Relaxed structures from a DFT study of CH3NHCH adsorbed on Si-terminated MnP-type RhSi(011) (axes b < a < c)

They can include metastable forms and reference structures, such as a clean host or a free molecule. Learned potentials proposed many of the starting structures, and made any amorphous part.

A slab (C2H5NRh48Si48), relaxed in rev-vdW-DF2 with the first 48 atoms held:
104
Lattice="13.2151 0 0 -5.5688 11.9845 0 0 0 25" pbc="T T F"
Si 12.645 1.027 6
Si 5.431 1.414 6
Si 7.949 4.023 6
Si 0.735 4.41 6
Si 3.253 7.019 6
Si 9.255 7.406 6
Si -1.443 10.016 6
Si 4.559 10.403 6
Rh 10.353 0.718 6.726
Rh 1.421 2.201 6.726
Rh 5.657 3.714 6.726
Rh 9.94 5.197 6.726
Rh 0.961 6.71 6.726
Rh 5.244 8.194 6.726
Rh -3.735 9.707 6.726
Rh 0.548 11.19 6.726
Rh 3.475 0.243 6.992
Rh 7.711 1.756 6.992
Rh -1.221 3.239 6.992
Rh 3.015 4.752 6.992
Rh 7.298 6.235 6.992
Rh -1.681 7.748 6.992
Rh 2.602 9.231 6.992
Rh 6.838 10.744 6.992
Si 3.701 2.543 7.718
Si 9.702 2.93 7.718
Si -0.995 5.539 7.718
Si 5.006 5.926 7.718
Si 7.524 8.535 7.718
Si 0.31 8.922 7.718
Si 2.828 11.531 7.718
Si -4.386 11.918 7.718
Si 0.161 2.173 8.795
Si 6.162 2.559 8.795
Si 8.68 5.169 8.795
Si 1.466 5.556 8.795
Si 3.984 8.165 8.795
Si -3.23 8.552 8.795
Si -0.712 11.161 8.795
Si 5.289 11.548 8.795
Rh 6.848 0.35 9.521
Rh 11.084 1.863 9.521
Rh 2.152 3.346 9.521
Rh 6.388 4.859 9.521
Rh -2.544 6.343 9.521
Rh 1.692 7.856 9.521
Rh 5.975 9.339 9.521
Rh -3.004 10.852 9.521
Rh 4.221 1.394 9.725
Rh 8.441 2.919 9.732
Rh -0.471 4.392 9.734
Rh 3.746 5.915 9.734
Rh 8.052 7.397 9.742
Rh -0.951 8.916 9.733
Rh 3.351 10.384 9.731
Rh 7.567 11.913 9.719
Si 9.122 0.709 10.48
Si 1.929 1.08 10.485
Si 4.425 3.702 10.483
Si 10.45 4.075 10.48
Si -0.269 6.702 10.479
Si 5.752 7.079 10.485
Si 8.255 9.712 10.478
Si 1.057 10.072 10.473
Si 5.61 0.466 11.662
Si 11.706 0.783 11.662
Si 0.924 3.446 11.672
Si 7.008 3.788 11.667
Si 9.435 6.434 11.656
Si 2.316 6.78 11.666
Si 4.744 9.445 11.667
Si -2.424 9.806 11.676
Rh 3.32 0.171 12.246
Rh 6.842 10.55 12.229
Rh 7.709 1.577 12.265
Rh -1.38 3.158 12.259
Rh 3.009 4.567 12.268
Rh 7.129 6.156 12.262
Rh -1.692 7.57 12.259
Rh 2.436 9.157 12.253
Rh 0.706 1.149 12.491
Rh 5.015 2.641 12.502
Rh 9.236 4.156 12.502
Rh 0.318 5.632 12.495
Rh 4.537 7.165 12.504
Rh 8.835 8.59 12.466
Rh -0.171 10.151 12.497
Rh 4.139 11.622 12.495
Si 9.939 1.943 13.039
Si 5.236 4.946 13.043
Si -1.981 5.336 13.039
Si 0.539 7.942 13.024
Si 1.828 11.328 13.039
Si 2.708 2.317 13.059
Si 6.539 8.347 13.075
Si -4.169 10.945 13.202
H -1.804 10.336 14.728
C -3.783 10.042 14.791
N -2.561 9.9 15.281
H 8.639 9.56 15.377
H -1.844 7.966 15.682
C -2.158 8.874 16.228
H -1.318 9.237 16.833
H -3.004 8.626 16.88

A slab (C2H5NRh48Si48), relaxed in rev-vdW-DF2 with the first 48 atoms held:
104
Lattice="13.2151 0 0 -5.5688 11.9845 0 0 0 25" pbc="T T F"
Si 12.645 1.027 6
Si 5.431 1.414 6
Si 7.949 4.023 6
Si 0.735 4.41 6
Si 3.253 7.019 6
Si 9.255 7.406 6
Si -1.443 10.016 6
Si 4.559 10.403 6
Rh 10.353 0.718 6.726
Rh 1.421 2.201 6.726
Rh 5.657 3.714 6.726
Rh 9.94 5.197 6.726
Rh 0.961 6.71 6.726
Rh 5.244 8.194 6.726
Rh -3.735 9.707 6.726
Rh 0.548 11.19 6.726
Rh 3.475 0.243 6.992
Rh 7.711 1.756 6.992
Rh -1.221 3.239 6.992
Rh 3.015 4.752 6.992
Rh 7.298 6.235 6.992
Rh -1.681 7.748 6.992
Rh 2.602 9.231 6.992
Rh 6.838 10.744 6.992
Si 3.701 2.543 7.718
Si 9.702 2.93 7.718
Si -0.995 5.539 7.718
Si 5.006 5.926 7.718
Si 7.524 8.535 7.718
Si 0.31 8.922 7.718
Si 2.828 11.531 7.718
Si -4.386 11.918 7.718
Si 0.161 2.173 8.795
Si 6.162 2.559 8.795
Si 8.68 5.169 8.795
Si 1.466 5.556 8.795
Si 3.984 8.165 8.795
Si -3.23 8.552 8.795
Si -0.712 11.161 8.795
Si 5.289 11.548 8.795
Rh 6.848 0.35 9.521
Rh 11.084 1.863 9.521
Rh 2.152 3.346 9.521
Rh 6.388 4.859 9.521
Rh -2.544 6.343 9.521
Rh 1.692 7.856 9.521
Rh 5.975 9.339 9.521
Rh -3.004 10.852 9.521
Rh 4.224 1.397 9.729
Rh 8.439 2.916 9.745
Rh -0.468 4.408 9.749
Rh 3.743 5.915 9.733
Rh 8.048 7.389 9.729
Rh -0.966 8.899 9.714
Rh 3.36 10.386 9.735
Rh 7.567 11.91 9.736
Si 1.068 10.075 10.399
Si 9.102 0.721 10.489
Si 1.927 1.088 10.479
Si 4.433 3.701 10.483
Si 10.45 4.083 10.491
Si -0.28 6.712 10.519
Si 5.758 7.073 10.466
Si 8.239 9.697 10.485
Si 4.759 9.457 11.639
Si -2.432 9.759 11.648
Si 5.639 0.456 11.692
Si 11.702 0.81 11.672
Si 0.912 3.487 11.679
Si 7.018 3.769 11.679
Si 9.448 6.463 11.674
Si 2.263 6.778 11.658
Rh 3.314 0.162 12.243
Rh 2.461 9.114 12.171
Rh 7.698 1.551 12.32
Rh -1.379 3.179 12.285
Rh 3.016 4.58 12.261
Rh 7.135 6.158 12.256
Rh -1.686 7.571 12.304
Rh -0.198 10.129 12.314
Rh 6.827 10.58 12.277
Rh 0.717 1.175 12.5
Rh 5.016 2.637 12.51
Rh 9.237 4.165 12.507
Rh 0.336 5.679 12.541
Rh 4.53 7.161 12.467
Rh 8.819 8.637 12.514
Rh 4.125 11.612 12.471
Si 2.713 2.345 13.028
Si 5.24 4.949 13.034
Si 6.522 8.333 13.038
Si -4.159 10.949 13.044
Si 9.93 1.937 13.056
Si -1.988 5.352 13.074
Si 1.81 11.233 13.139
Si 0.527 8.021 13.269
C 1.924 8.81 14.252
H 2.64 8.226 14.842
N 1.771 10.201 14.848
H 0.859 10.29 15.319
H 3.813 10.494 15.251
C 2.858 10.541 15.796
H 2.706 11.564 16.167
H 2.873 9.831 16.636

A slab (C2H5NRh48Si48), relaxed in rev-vdW-DF2 with the first 48 atoms held:
104
Lattice="13.2151 0 0 -5.5688 11.9845 0 0 0 25" pbc="T T F"
Si 12.645 1.027 6
Si 5.431 1.414 6
Si 7.949 4.023 6
Si 0.735 4.41 6
Si 3.253 7.019 6
Si 9.255 7.406 6
Si -1.443 10.016 6
Si 4.559 10.403 6
Rh 10.353 0.718 6.726
Rh 1.421 2.201 6.726
Rh 5.657 3.714 6.726
Rh 9.94 5.197 6.726
Rh 0.961 6.71 6.726
Rh 5.244 8.194 6.726
Rh -3.735 9.707 6.726
Rh 0.548 11.19 6.726
Rh 3.475 0.243 6.992
Rh 7.711 1.756 6.992
Rh -1.221 3.239 6.992
Rh 3.015 4.752 6.992
Rh 7.298 6.235 6.992
Rh -1.681 7.748 6.992
Rh 2.602 9.231 6.992
Rh 6.838 10.744 6.992
Si 3.701 2.543 7.718
Si 9.702 2.93 7.718
Si -0.995 5.539 7.718
Si 5.006 5.926 7.718
Si 7.524 8.535 7.718
Si 0.31 8.922 7.718
Si 2.828 11.531 7.718
Si -4.386 11.918 7.718
Si 0.161 2.173 8.795
Si 6.162 2.559 8.795
Si 8.68 5.169 8.795
Si 1.466 5.556 8.795
Si 3.984 8.165 8.795
Si -3.23 8.552 8.795
Si -0.712 11.161 8.795
Si 5.289 11.548 8.795
Rh 6.848 0.35 9.521
Rh 11.084 1.863 9.521
Rh 2.152 3.346 9.521
Rh 6.388 4.859 9.521
Rh -2.544 6.343 9.521
Rh 1.692 7.856 9.521
Rh 5.975 9.339 9.521
Rh -3.004 10.852 9.521
Rh 4.221 1.391 9.745
Rh 8.441 2.922 9.729
Rh -0.471 4.391 9.736
Rh 3.758 5.927 9.749
Rh 8.041 7.368 9.714
Rh -0.95 8.913 9.729
Rh 3.351 10.381 9.733
Rh 7.567 11.919 9.735
Si 8.249 9.709 10.395
Si 9.12 0.712 10.466
Si 1.952 1.067 10.489
Si 4.431 3.707 10.492
Si 10.455 4.068 10.486
Si -0.261 6.7 10.478
Si 5.768 7.069 10.519
Si 1.052 10.074 10.483
Si 11.702 0.812 11.638
Si 9.438 6.4 11.647
Si 5.591 0.462 11.68
Si 0.935 3.462 11.673
Si 7.012 3.8 11.675
Si 2.342 6.79 11.68
Si 4.754 9.401 11.657
Si -2.398 9.799 11.69
Rh -1.687 7.567 12.241
Rh 6.787 10.567 12.167
Rh 3.294 0.142 12.32
Rh 7.71 1.575 12.255
Rh -1.366 3.16 12.277
Rh 3.027 4.583 12.285
Rh 7.139 6.156 12.302
Rh 8.833 8.585 12.309
Rh 2.446 9.159 12.261
Rh 0.708 1.141 12.468
Rh 5.016 2.642 12.508
Rh 9.248 4.147 12.514
Rh 0.327 5.639 12.5
Rh 4.573 7.192 12.542
Rh -0.159 10.153 12.51
Rh 4.147 11.62 12.466
Si 9.939 1.936 13.038
Si -1.971 5.337 13.045
Si 0.546 7.941 13.028
Si 1.842 11.332 13.034
Si 2.702 2.329 13.057
Si 5.254 4.947 13.075
Si -4.231 10.864 13.143
Si 6.621 8.356 13.264
C 6.72 9.956 14.252
H 5.872 10.325 14.845
N 8.028 10.443 14.842
H 8.934 8.61 15.328
H 7.835 11.353 15.285
C 8.652 9.538 15.842
H -3.662 10.018 16.247
H 7.939 9.316 16.649

A slab (C2H5NRh48Si48), relaxed in rev-vdW-DF2 with the first 48 atoms held:
104
Lattice="13.2151 0 0 -5.5688 11.9845 0 0 0 25" pbc="T T F"
Si 12.645 1.027 6
Si 5.431 1.414 6
Si 7.949 4.023 6
Si 0.735 4.41 6
Si 3.253 7.019 6
Si 9.255 7.406 6
Si -1.443 10.016 6
Si 4.559 10.403 6
Rh 10.353 0.718 6.726
Rh 1.421 2.201 6.726
Rh 5.657 3.714 6.726
Rh 9.94 5.197 6.726
Rh 0.961 6.71 6.726
Rh 5.244 8.194 6.726
Rh -3.735 9.707 6.726
Rh 0.548 11.19 6.726
Rh 3.475 0.243 6.992
Rh 7.711 1.756 6.992
Rh -1.221 3.239 6.992
Rh 3.015 4.752 6.992
Rh 7.298 6.235 6.992
Rh -1.681 7.748 6.992
Rh 2.602 9.231 6.992
Rh 6.838 10.744 6.992
Si 3.701 2.543 7.718
Si 9.702 2.93 7.718
Si -0.995 5.539 7.718
Si 5.006 5.926 7.718
Si 7.524 8.535 7.718
Si 0.31 8.922 7.718
Si 2.828 11.531 7.718
Si -4.386 11.918 7.718
Si 0.161 2.173 8.795
Si 6.162 2.559 8.795
Si 8.68 5.169 8.795
Si 1.466 5.556 8.795
Si 3.984 8.165 8.795
Si -3.23 8.552 8.795
Si -0.712 11.161 8.795
Si 5.289 11.548 8.795
Rh 6.848 0.35 9.521
Rh 11.084 1.863 9.521
Rh 2.152 3.346 9.521
Rh 6.388 4.859 9.521
Rh -2.544 6.343 9.521
Rh 1.692 7.856 9.521
Rh 5.975 9.339 9.521
Rh -3.004 10.852 9.521
Rh 4.221 1.393 9.73
Rh 8.441 2.919 9.732
Rh -0.472 4.391 9.733
Rh 3.745 5.915 9.734
Rh 8.054 7.401 9.747
Rh -0.953 8.913 9.729
Rh 3.349 10.385 9.732
Rh 7.569 11.913 9.723
Si 9.123 0.709 10.482
Si 1.929 1.08 10.492
Si 4.425 3.703 10.483
Si 10.45 4.076 10.481
Si -0.269 6.702 10.48
Si 5.753 7.079 10.477
Si 8.258 9.715 10.49
Si 1.054 10.072 10.477
Si 5.611 0.469 11.663
Si 11.71 0.783 11.663
Si 0.924 3.447 11.672
Si 7.011 3.787 11.666
Si 9.439 6.432 11.657
Si 2.31 6.782 11.664
Si 4.739 9.452 11.66
Si -2.415 9.811 11.66
Rh 6.846 10.551 12.242
Rh 3.32 0.175 12.261
Rh 7.711 1.578 12.266
Rh -1.38 3.159 12.26
Rh 3.009 4.57 12.268
Rh 7.132 6.16 12.257
Rh -1.69 7.572 12.26
Rh 2.436 9.156 12.257
Rh 0.709 1.152 12.502
Rh 5.015 2.644 12.501
Rh 9.237 4.158 12.505
Rh 0.317 5.633 12.496
Rh 4.533 7.16 12.491
Rh 8.853 8.586 12.488
Rh -0.166 10.157 12.493
Rh 4.141 11.623 12.499
Si 9.941 1.944 13.041
Si 5.239 4.947 13.039
Si -1.98 5.336 13.043
Si 0.537 7.945 13.029
Si 6.523 8.346 13.042
Si 1.832 11.33 13.039
Si 2.708 2.328 13.063
Si -4.156 10.948 13.205
C -3.772 9.782 14.606
H -2.725 9.478 14.736
H 7.646 9.632 15.507
N 8.631 9.368 15.591
H 8.568 7.289 15.997
C 8.92 8.232 16.453
H -3.211 8.164 16.606
H 8.428 8.366 17.425

A slab (C2H5NRh48Si48), relaxed in rev-vdW-DF2 with the first 48 atoms held:
104
Lattice="13.2151 0 0 -5.5688 11.9845 0 0 0 25" pbc="T T F"
Si 12.645 1.027 6
Si 5.431 1.414 6
Si 7.949 4.023 6
Si 0.735 4.41 6
Si 3.253 7.019 6
Si 9.255 7.406 6
Si -1.443 10.016 6
Si 4.559 10.403 6
Rh 10.353 0.718 6.726
Rh 1.421 2.201 6.726
Rh 5.657 3.714 6.726
Rh 9.94 5.197 6.726
Rh 0.961 6.71 6.726
Rh 5.244 8.194 6.726
Rh -3.735 9.707 6.726
Rh 0.548 11.19 6.726
Rh 3.475 0.243 6.992
Rh 7.711 1.756 6.992
Rh -1.221 3.239 6.992
Rh 3.015 4.752 6.992
Rh 7.298 6.235 6.992
Rh -1.681 7.748 6.992
Rh 2.602 9.231 6.992
Rh 6.838 10.744 6.992
Si 3.701 2.543 7.718
Si 9.702 2.93 7.718
Si -0.995 5.539 7.718
Si 5.006 5.926 7.718
Si 7.524 8.535 7.718
Si 0.31 8.922 7.718
Si 2.828 11.531 7.718
Si -4.386 11.918 7.718
Si 0.161 2.173 8.795
Si 6.162 2.559 8.795
Si 8.68 5.169 8.795
Si 1.466 5.556 8.795
Si 3.984 8.165 8.795
Si -3.23 8.552 8.795
Si -0.712 11.161 8.795
Si 5.289 11.548 8.795
Rh 6.848 0.35 9.521
Rh 11.084 1.863 9.521
Rh 2.152 3.346 9.521
Rh 6.388 4.859 9.521
Rh -2.544 6.343 9.521
Rh 1.692 7.856 9.521
Rh 5.975 9.339 9.521
Rh -3.004 10.852 9.521
Rh 4.223 1.395 9.726
Rh 8.441 2.92 9.733
Rh -0.472 4.392 9.732
Rh 3.744 5.914 9.732
Rh 8.049 7.392 9.734
Rh -0.952 8.914 9.735
Rh 3.352 10.384 9.732
Rh 7.564 11.912 9.725
Si 9.121 0.709 10.484
Si 1.935 1.08 10.47
Si 4.426 3.702 10.484
Si 10.45 4.077 10.48
Si -0.271 6.704 10.48
Si 5.751 7.077 10.486
Si 8.245 9.714 10.475
Si 1.058 10.073 10.472
Si 5.616 0.473 11.653
Si 11.701 0.779 11.666
Si 0.924 3.448 11.672
Si 7.006 3.789 11.668
Si 9.436 6.44 11.66
Si 2.317 6.781 11.665
Si 4.749 9.453 11.671
Si -2.43 9.799 11.676
Rh 3.326 0.163 12.23
Rh 7.708 1.581 12.271
Rh -1.378 3.158 12.256
Rh 3.005 4.566 12.265
Rh 7.131 6.155 12.262
Rh -1.694 7.58 12.276
Rh 2.439 9.157 12.255
Rh 6.839 10.553 12.264
Rh 8.826 8.604 12.444
Rh 0.709 1.139 12.459
Rh 5.009 2.64 12.504
Rh 9.238 4.158 12.5
Rh 0.315 5.636 12.494
Rh 4.537 7.162 12.505
Rh -0.167 10.161 12.484
Rh 4.137 11.627 12.503
Si 9.939 1.947 13.042
Si 5.234 4.943 13.042
Si -1.984 5.339 13.04
Si 0.54 7.947 13.021
Si 1.831 11.331 13.036
Si 2.7 2.312 13.064
Si 6.54 8.339 13.066
Si -4.161 10.927 13.215
H -2.617 9 14.713
C -3.202 10.912 14.823
N -2.559 9.856 15.29
H -3.072 11.832 15.407
H -0.504 10.055 15.684
C -1.454 9.915 16.233
H -1.401 8.98 16.805
H -1.599 10.761 16.916
